Relaxed point defects in Ti2C (P-3m1)

Each is one defect in a periodic cell, named by the atoms that it adds and removes. Nearby atoms may have rearranged, and its site needn't be the most stable one. Unless it was free, the lattice is the bulk crystal's, which may come from another functional.

O in place of one C atom (C15OTi32), relaxed in r2SCAN:
48
Lattice="7.6478 2.6493 -4.915 -1.5296 7.9478 -4.915 -1.5296 7.9478 4.915" pbc="T T T"
Ti 4.593 6.173 -6.071
Ti 3.058 8.835 -6.079
Ti 6.116 8.83 -6.086
Ti 4.59 11.479 -6.081
C 3.059 5.299 -4.915
C 6.125 5.286 -4.91
C 1.515 7.947 -4.92
C 4.588 7.946 -4.915
C 3.06 10.597 -4.912
C 4.59 13.245 -4.912
Ti 0.004 7.062 -3.752
Ti 3.049 7.064 -3.758
Ti 6.122 7.066 -3.751
Ti 1.526 9.709 -3.751
Ti -0.004 12.358 -3.758
Ti 1.532 15.019 -3.758
Ti 4.592 15.018 -3.751
Ti 4.588 4.416 -3.747
Ti -1.53 9.721 -3.745
Ti 4.589 9.712 -3.744
Ti 3.062 12.362 -3.75
Ti 3.053 17.659 -3.745
Ti 1.536 0.886 -1.17
Ti -0.003 3.527 -1.164
Ti 3.057 3.526 -1.157
Ti 1.527 6.183 -1.165
Ti 4.593 6.187 -1.157
Ti 0 8.833 -1.171
Ti 3.062 8.836 -1.164
Ti 6.119 8.824 -1.17
Ti -1.533 11.479 -1.164
Ti 1.539 11.481 -1.156
Ti 4.585 11.483 -1.163
Ti 0.001 14.129 -1.168
O 0 0 0
C 1.522 2.636 0
C -0.001 5.299 -0.003
C 3.059 5.299 0
C -1.53 7.948 0
C 1.528 7.948 -0.003
C 4.596 7.961 0
C 0.001 10.599 0
C 3.073 10.598 0.005
C -1.536 13.259 -0.005
Ti -0.001 7.066 1.166
Ti -1.528 9.715 1.171
Ti 1.531 9.71 1.164
Ti -0.004 12.372 1.156
